Relaxed surfaces of Zr3C (R-3m)

Miller indices refer to the conventional cell with roughly a = 3.3 Å, c = 24.2 Å. A slab's termination, or an adsorbate's site, needn't be the most stable one. Unless it was free, the lattice is the bulk crystal's, which may come from another functional.

A (0001) slab (4 C and 12 Zr atoms), relaxed in RPBE with the first 8 atoms held:
16
Lattice="3.2981 0 0 0 5.7125 0 0 0 28.5361" pbc="T T F"
Zr 1.649 2.931 6.333
Zr 0 5.637 6.369
Zr 0 1.906 8.972
Zr 1.649 4.759 8.993
C 1.649 0.952 10.324
C 0 3.808 10.324
Zr 0 0 11.637
Zr 1.649 2.856 11.637
Zr 0 1.904 14.399
Zr 1.649 4.76 14.399
Zr 1.649 0.95 17.176
Zr 0 3.807 17.175
C 1.649 2.854 18.508
C 0 5.711 18.508
Zr 0 1.902 19.743
Zr 1.649 4.758 19.743

A (0001) slab with H added as an adsorbate (8 C, 1 H and 24 Zr atoms), relaxed in RPBE with the first 16 atoms held:
33
Lattice="3.2981 5.7125 0 -3.2981 5.7125 0 0 0 28.5361" pbc="T T F"
Zr -1.649 2.931 6.333
Zr 1.649 2.931 6.333
Zr 0 5.637 6.369
Zr 0 11.35 6.369
Zr 0 1.906 8.972
Zr -1.649 4.759 8.993
Zr 1.649 4.759 8.993
Zr 0 7.618 8.972
C 0 3.808 10.324
C -1.649 6.665 10.324
C 1.649 6.665 10.324
C 0 9.521 10.324
Zr 0 0 11.637
Zr -1.649 2.856 11.637
Zr 1.649 2.856 11.637
Zr 0 5.712 11.637
Zr 0.016 1.896 14.401
Zr -1.649 4.777 14.404
Zr 1.649 4.758 14.408
Zr -0.016 7.609 14.401
Zr -0.005 3.799 17.188
Zr -1.649 6.658 17.182
Zr 1.649 6.664 17.188
Zr 0.005 9.511 17.188
C 0 5.706 18.516
C -1.649 8.562 18.516
C 1.649 8.562 18.502
C 0 11.418 18.516
Zr 1.649 4.754 19.738
Zr 0.008 1.893 19.756
Zr -1.649 4.763 19.757
Zr -0.008 7.605 19.756
H -1.649 6.659 20.788

A (0001) slab with H added as an adsorbate (8 C, 1 H and 24 Zr atoms), relaxed in RPBE with the first 16 atoms held:
33
Lattice="3.2981 5.7125 0 -3.2981 5.7125 0 0 0 28.5361" pbc="T T F"
Zr 0 1.902 6.293
Zr -1.649 4.758 6.293
Zr 1.649 4.758 6.293
Zr 0 7.614 6.293
C 0 5.711 7.528
C -1.649 8.567 7.529
C 1.649 8.567 7.529
C 0 11.423 7.528
Zr 0 3.807 8.861
Zr -1.649 6.663 8.86
Zr 1.649 6.663 8.86
Zr 0 9.519 8.861
Zr 0 1.904 11.637
Zr -1.649 4.76 11.637
Zr 1.649 4.76 11.637
Zr 0 7.617 11.637
Zr 1.649 2.857 14.417
Zr 0.003 5.709 14.412
Zr 3.295 5.708 14.412
Zr 1.649 8.566 14.41
C 0 3.807 15.712
C -1.649 6.663 15.705
C 1.649 6.659 15.711
C 0 9.519 15.714
Zr -0.005 1.898 17.049
Zr -1.648 4.763 17.045
Zr 1.649 4.76 17.075
Zr 0.005 7.611 17.052
Zr -1.635 2.953 19.706
Zr -3.188 5.712 19.735
Zr -0.111 5.715 19.741
Zr -1.658 8.471 19.659
H -1.651 4.748 20.84

A (0001) slab with Cl added as an adsorbate (8 C, 1 Cl and 24 Zr atoms), relaxed in RPBE with the first 16 atoms held:
33
Lattice="3.2981 5.7125 0 -3.2981 5.7125 0 0 0 28.5361" pbc="T T F"
Zr -1.649 2.931 6.333
Zr 1.649 2.931 6.333
Zr 0 5.637 6.369
Zr 0 11.35 6.369
Zr 0 1.906 8.972
Zr -1.649 4.759 8.993
Zr 1.649 4.759 8.993
Zr 0 7.618 8.972
C 0 3.808 10.324
C -1.649 6.665 10.324
C 1.649 6.665 10.324
C 0 9.521 10.324
Zr 0 0 11.637
Zr -1.649 2.856 11.637
Zr 1.649 2.856 11.637
Zr 0 5.712 11.637
Zr 0 1.912 14.409
Zr -1.641 4.754 14.413
Zr 1.642 4.755 14.413
Zr 0.001 7.616 14.408
Zr 0 3.802 17.199
Zr -1.653 6.655 17.164
Zr 1.654 6.655 17.164
Zr 0 9.519 17.164
C -1.645 2.852 18.526
C 1.645 2.851 18.526
C 0 5.701 18.526
C 0 11.418 18.474
Zr 0 7.609 19.707
Zr 0 1.869 19.754
Zr -1.673 4.767 19.754
Zr 1.673 4.767 19.754
Cl 0 3.801 21.652

A (0001) slab with Cl added as an adsorbate (8 C, 1 Cl and 24 Zr atoms), relaxed in RPBE with the first 16 atoms held:
33
Lattice="3.2981 5.7125 0 -3.2981 5.7125 0 0 0 28.5361" pbc="T T F"
Zr -1.649 2.931 6.333
Zr 1.649 2.931 6.333
Zr 0 5.637 6.369
Zr 0 11.35 6.369
Zr 0 1.906 8.972
Zr -1.649 4.759 8.993
Zr 1.649 4.759 8.993
Zr 0 7.618 8.972
C 0 3.808 10.324
C -1.649 6.665 10.324
C 1.649 6.665 10.324
C 0 9.521 10.324
Zr 0 0 11.637
Zr -1.649 2.856 11.637
Zr 1.649 2.856 11.637
Zr 0 5.712 11.637
Zr 0 1.867 14.407
Zr -1.681 4.776 14.411
Zr 1.681 4.776 14.411
Zr 0 7.616 14.391
Zr 0 3.798 17.211
Zr -1.652 6.652 17.191
Zr 1.652 6.652 17.191
Zr 0 9.514 17.191
C 0 5.705 18.518
C -1.646 8.557 18.518
C 1.646 8.557 18.518
C 0 11.414 18.51
Zr 0 7.606 19.711
Zr 0 1.895 19.781
Zr -1.648 4.749 19.782
Zr 1.648 4.749 19.782
Cl 0 11.415 21.729

A (0001) slab (2 C and 6 Zr atoms), relaxed in RPBE with the first 2 atoms held:
8
Lattice="3.2981 0 0 0 5.7125 0 0 0 20.3874" pbc="T T F"
Zr 1.649 2.893 6.371
Zr 0 5.59 6.378
Zr 0 1.897 8.997
Zr 1.649 4.754 9.019
C 1.649 0.948 10.378
C 0 3.8 10.395
Zr 1.649 2.847 11.598
Zr 0 5.712 11.598

A (0001) slab with H added as an adsorbate (4 C, 1 H and 12 Zr atoms), relaxed in RPBE with the first 4 atoms held:
17
Lattice="3.2981 5.7125 0 -3.2981 5.7125 0 0 0 20.3874" pbc="T T F"
Zr -1.649 2.893 6.371
Zr 1.649 2.893 6.371
Zr 0 5.59 6.378
Zr 0 11.303 6.378
Zr 0.009 1.884 9.001
Zr 1.648 4.744 9.016
Zr -1.65 4.756 9.027
Zr -0.011 7.597 9.001
C -0.003 3.791 10.395
C -1.65 6.652 10.368
C 1.648 6.653 10.379
C 0.001 9.503 10.395
Zr 0.007 5.698 11.607
Zr 3.289 5.698 11.607
Zr 1.648 8.549 11.587
Zr -1.65 8.561 11.608
H 1.647 4.748 12.638

A (0001) slab with H added as an adsorbate (4 C, 1 H and 12 Zr atoms), relaxed in RPBE with the first 12 atoms held:
17
Lattice="3.2981 5.7125 0 -3.2981 5.7125 0 0 0 20.3874" pbc="T T F"
Zr 0 0.003 6.287
Zr -1.649 2.855 6.285
Zr 1.649 2.855 6.285
Zr 0 5.715 6.287
C 0 3.808 7.492
C -1.649 6.665 7.504
C 1.649 6.665 7.504
C 0 9.52 7.492
Zr 0 1.904 8.876
Zr -1.649 4.76 8.876
Zr 1.649 4.76 8.876
Zr 0 7.617 8.876
Zr 1.649 8.562 11.44
Zr 1.649 2.965 11.559
Zr 0.094 5.672 11.558
Zr 3.204 5.672 11.558
H 1.649 4.767 12.678

A (0001) slab with OH added as an adsorbate (4 C, 1 H, 1 O and 12 Zr atoms), relaxed in RPBE with the first 4 atoms held:
18
Lattice="3.2981 5.7125 0 -3.2981 5.7125 0 0 0 20.3874" pbc="T T F"
Zr -1.649 2.893 6.371
Zr 1.649 2.893 6.371
Zr 0 5.59 6.378
Zr 0 11.303 6.378
Zr -0.013 1.884 8.986
Zr -1.65 4.744 9.016
Zr 1.648 4.759 9.014
Zr 0.013 7.596 8.986
C -0.006 3.795 10.386
C -1.65 6.646 10.372
C 1.649 6.653 10.362
C 0.005 9.508 10.386
Zr -0.005 5.7 11.618
Zr -1.65 8.549 11.551
Zr 1.648 8.558 11.617
Zr 0.003 11.412 11.617
O -1.649 4.748 12.961
H -1.648 4.75 13.929

A (0001) slab with OH added as an adsorbate (4 C, 1 H, 1 O and 12 Zr atoms), relaxed in RPBE with the first 12 atoms held:
18
Lattice="3.2981 5.7125 0 -3.2981 5.7125 0 0 0 20.3874" pbc="T T F"
Zr 0 0.003 6.287
Zr -1.649 2.855 6.285
Zr 1.649 2.855 6.285
Zr 0 5.715 6.287
C 0 3.808 7.492
C -1.649 6.665 7.504
C 1.649 6.665 7.504
C 0 9.52 7.492
Zr 0 1.904 8.876
Zr -1.649 4.76 8.876
Zr 1.649 4.76 8.876
Zr 0 7.617 8.876
Zr -1.649 2.861 11.352
Zr 0.036 5.69 11.549
Zr 3.262 5.691 11.549
Zr 1.649 2.896 11.552
O -1.649 6.671 12.767
H -1.648 6.666 13.742

A (0001) slab with O added as an adsorbate (8 C, 1 O and 24 Zr atoms), relaxed in RPBE with the first 16 atoms held:
33
Lattice="3.2981 5.7125 0 -3.2981 5.7125 0 0 0 28.5361" pbc="T T F"
Zr 0 1.902 6.293
Zr -1.649 4.758 6.293
Zr 1.649 4.758 6.293
Zr 0 7.614 6.293
C 0 5.711 7.528
C -1.649 8.567 7.529
C 1.649 8.567 7.529
C 0 11.423 7.528
Zr 0 3.807 8.861
Zr -1.649 6.663 8.86
Zr 1.649 6.663 8.86
Zr 0 9.519 8.861
Zr 0 1.904 11.637
Zr -1.649 4.76 11.637
Zr 1.649 4.76 11.637
Zr 0 7.617 11.637
Zr 0 -0.001 14.411
Zr -1.647 2.853 14.409
Zr 1.647 2.853 14.409
Zr 0 5.71 14.392
C 0 3.806 15.711
C -1.648 6.663 15.712
C 1.648 6.663 15.712
C 0 9.517 15.704
Zr 0 1.902 17.05
Zr -1.647 4.759 17.041
Zr 1.647 4.759 17.041
Zr 0 7.612 17.042
Zr 0 5.71 19.552
Zr -1.627 8.583 19.79
Zr 1.627 8.583 19.79
Zr 0 11.402 19.799
O 0 9.518 20.685

A (0001) slab with O added as an adsorbate (8 C, 1 O and 24 Zr atoms), relaxed in RPBE with the first 16 atoms held:
33
Lattice="3.2981 5.7125 0 -3.2981 5.7125 0 0 0 28.5361" pbc="T T F"
Zr -1.649 2.931 6.333
Zr 1.649 2.931 6.333
Zr 0 5.637 6.369
Zr 0 11.35 6.369
Zr 0 1.906 8.972
Zr -1.649 4.759 8.993
Zr 1.649 4.759 8.993
Zr 0 7.618 8.972
C 0 3.808 10.324
C -1.649 6.665 10.324
C 1.649 6.665 10.324
C 0 9.521 10.324
Zr 0 0 11.637
Zr -1.649 2.856 11.637
Zr 1.649 2.856 11.637
Zr 0 5.712 11.637
Zr 0 1.867 14.401
Zr -1.685 4.781 14.404
Zr 1.685 4.781 14.404
Zr 0 7.621 14.408
Zr 0 3.806 17.144
Zr -1.664 6.654 17.18
Zr 1.664 6.654 17.18
Zr 0 9.536 17.18
C -1.64 2.86 18.487
C 1.64 2.86 18.487
C 0 5.699 18.487
C 0 11.423 18.518
Zr 0 7.614 19.691
Zr 0 1.971 19.818
Zr -1.589 4.723 19.817
Zr 1.589 4.723 19.817
O 0 3.806 20.916

A (0001) slab (8 C and 24 Zr atoms), relaxed in RPBE with the first 16 atoms held:
32
Lattice="3.2981 5.7125 0 -3.2981 5.7125 0 0 0 28.5361" pbc="T T F"
Zr 0 1.902 6.293
Zr -1.649 4.758 6.293
Zr 1.649 4.758 6.293
Zr 0 7.614 6.293
C 0 5.711 7.528
C -1.649 8.567 7.529
C 1.649 8.567 7.529
C 0 11.423 7.528
Zr 0 3.807 8.861
Zr -1.649 6.663 8.86
Zr 1.649 6.663 8.86
Zr 0 9.519 8.861
Zr 0 1.904 11.637
Zr -1.649 4.76 11.637
Zr 1.649 4.76 11.637
Zr 0 7.617 11.637
Zr 0 0.006 14.414
Zr -1.645 2.855 14.413
Zr 1.645 2.855 14.413
Zr 0 5.714 14.413
C 0 3.808 15.711
C -1.651 6.667 15.713
C 1.651 6.667 15.713
C 0 9.522 15.701
Zr 0 1.906 17.084
Zr -1.651 4.761 17.05
Zr 1.651 4.761 17.05
Zr 0 7.62 17.052
Zr 0 5.719 19.658
Zr -1.555 8.619 19.703
Zr 1.555 8.619 19.703
Zr 0 11.316 19.699

A (0001) slab with N added as an adsorbate (4 C, 1 N and 12 Zr atoms), relaxed in RPBE with the first 12 atoms held:
17
Lattice="3.2981 5.7125 0 -3.2981 5.7125 0 0 0 20.3874" pbc="T T F"
Zr 0 0.003 6.287
Zr -1.649 2.855 6.285
Zr 1.649 2.855 6.285
Zr 0 5.715 6.287
C 0 3.808 7.492
C -1.649 6.665 7.504
C 1.649 6.665 7.504
C 0 9.52 7.492
Zr 0 1.904 8.876
Zr -1.649 4.76 8.876
Zr 1.649 4.76 8.876
Zr 0 7.617 8.876
Zr 0 5.711 11.402
Zr -1.617 8.591 11.649
Zr 1.617 8.591 11.649
Zr 0 11.391 11.66
N 0 9.52 12.475

A (0001) slab with N added as an adsorbate (4 C, 1 N and 12 Zr atoms), relaxed in RPBE with the first 12 atoms held:
17
Lattice="3.2981 5.7125 0 -3.2981 5.7125 0 0 0 20.3874" pbc="T T F"
Zr 0 0.003 6.287
Zr -1.649 2.855 6.285
Zr 1.649 2.855 6.285
Zr 0 5.715 6.287
C 0 3.808 7.492
C -1.649 6.665 7.504
C 1.649 6.665 7.504
C 0 9.52 7.492
Zr 0 1.904 8.876
Zr -1.649 4.76 8.876
Zr 1.649 4.76 8.876
Zr 0 7.617 8.876
Zr 0 5.711 11.373
Zr -1.575 8.61 11.621
Zr 1.575 8.61 11.621
Zr 0 11.336 11.621
N 0 1.902 12.041

A (0001) slab (4 C and 12 Zr atoms), relaxed in RPBE with the first 12 atoms held:
16
Lattice="3.2981 5.7125 0 -3.2981 5.7125 0 0 0 20.3874" pbc="T T F"
Zr 0 0.003 6.287
Zr -1.649 2.855 6.285
Zr 1.649 2.855 6.285
Zr 0 5.715 6.287
C 0 3.808 7.492
C -1.649 6.665 7.504
C 1.649 6.665 7.504
C 0 9.52 7.492
Zr 0 1.904 8.876
Zr -1.649 4.76 8.876
Zr 1.649 4.76 8.876
Zr 0 7.617 8.876
Zr 0 5.7 11.503
Zr -1.564 8.614 11.516
Zr 1.564 8.614 11.516
Zr 0 11.318 11.516
